Relaxed structures: GaN/In0.25Al0.625Ga0.125N on GaN(10−10)

Each layer is strained to the substrate's lattice, and an alloy is one quasirandom cell.

A superlattice of the two layers (Al20Ga36In8N64), relaxed in r2SCAN:
128
Lattice="10.362 0 0 0 6.364 0 0 0 22.2455" pbc="T T T"
N 0.646 1.588 0.912
Ga 3.865 1.568 0.919
N 5.836 1.589 0.864
Ga 9.06 1.588 0.871
N 0.684 4.775 0.925
Ga 9.105 4.772 0.892
Ga 3.82 4.795 0.953
N 5.762 4.775 1.045
Ga 1.283 0.009 1.85
Ga 1.284 3.171 1.839
N 3.236 3.167 1.841
N 8.415 3.182 1.801
N 8.416 6.36 1.805
N 3.23 0.016 1.888
Ga 6.459 0.017 1.864
Ga 6.457 3.166 1.856
N 0.639 0.001 3.676
Ga 3.879 0.004 3.708
N 5.832 0.013 3.701
Ga 9.052 0 3.663
N 0.643 3.18 3.669
Ga 3.876 3.177 3.686
N 5.83 3.169 3.695
Ga 9.053 3.18 3.659
Ga 1.282 1.591 4.59
N 3.235 1.594 4.617
Ga 6.471 1.592 4.626
N 8.421 1.591 4.594
Ga 1.283 4.772 4.585
N 3.239 4.769 4.609
Ga 6.467 4.771 4.605
N 8.418 4.771 4.59
N 0.645 1.59 6.418
Ga 9.057 1.59 6.444
N 0.645 4.774 6.414
Ga 3.879 4.773 6.45
N 5.832 4.773 6.447
Ga 9.055 4.773 6.441
Ga 3.878 1.591 6.454
N 5.83 1.591 6.457
Ga 1.284 3.182 7.325
Ga 1.285 6.363 7.331
Ga 6.468 0 7.376
N 8.421 -0.001 7.378
N 3.238 3.183 7.367
Ga 6.47 3.182 7.372
N 8.421 3.182 7.373
N 3.24 6.363 7.376
N 0.651 3.181 9.143
N 0.656 0.001 9.153
Ga 3.865 0 9.226
N 5.821 0.003 9.213
Ga 9.06 0.001 9.231
Ga 3.87 3.182 9.205
N 5.824 3.179 9.208
Ga 9.058 3.18 9.225
Ga 1.28 1.596 10.07
Ga 6.468 1.593 10.137
Ga 1.279 4.767 10.067
Ga 6.472 4.772 10.116
N 3.26 1.606 10.175
N 8.407 1.592 10.171
N 3.255 4.759 10.17
N 8.41 4.771 10.166
N 0.457 1.609 11.799
N 0.459 4.755 11.795
Al 3.98 1.603 11.936
Al 3.979 4.762 11.925
N 5.889 1.592 12.023
Al 8.968 1.6 11.985
N 5.884 4.774 11.975
Al 8.972 4.763 11.978
N 3.382 6.363 12.685
In 1.256 6.363 12.85
In 1.303 3.183 12.879
N 3.438 3.184 12.852
Al 6.47 3.206 12.888
N 8.403 3.184 12.947
Al 6.522 6.343 12.86
N 8.445 6.361 12.925
N 5.964 6.256 14.63
N 5.798 3.296 14.652
In 3.856 6.349 14.743
Ga 3.855 3.202 14.786
Al 9.083 3.189 14.774
Al 9.082 6.35 14.773
N 0.612 3.19 14.882
N 0.639 6.355 14.887
Al 1.218 1.606 15.728
In 6.518 1.61 15.673
N 8.622 1.589 15.689
Al 1.222 4.758 15.735
Ga 6.531 4.763 15.676
N 8.48 4.763 15.69
N 3.157 1.68 15.806
N 3.133 4.688 15.823
N 0.518 1.579 17.44
N 0.472 4.785 17.425
Al 3.939 1.602 17.549
Al 9.032 1.582 17.549
Al 3.965 4.763 17.53
Al 8.983 4.776 17.541
N 5.894 4.772 17.566
N 5.835 1.597 17.67
N 3.388 3.192 18.344
N 3.439 6.355 18.436
Al 6.468 0.012 18.487
N 8.407 0.002 18.498
In 1.27 3.193 18.509
Al 6.521 3.173 18.47
N 8.448 3.175 18.484
In 1.308 6.353 18.522
N 5.989 3.102 20.247
Al 9.079 0.006 20.332
N 5.813 0.093 20.254
Al 9.077 3.168 20.341
Ga 3.873 0.014 20.364
In 3.886 3.17 20.385
N 0.595 0.008 20.527
N 0.623 3.173 20.549
N 8.485 1.578 21.229
N 8.63 4.775 21.233
Ga 6.53 1.58 21.261
In 6.524 4.802 21.331
N 3.113 1.483 21.372
Al 1.228 1.57 21.374
Al 1.221 4.793 21.371
N 3.132 4.881 21.368
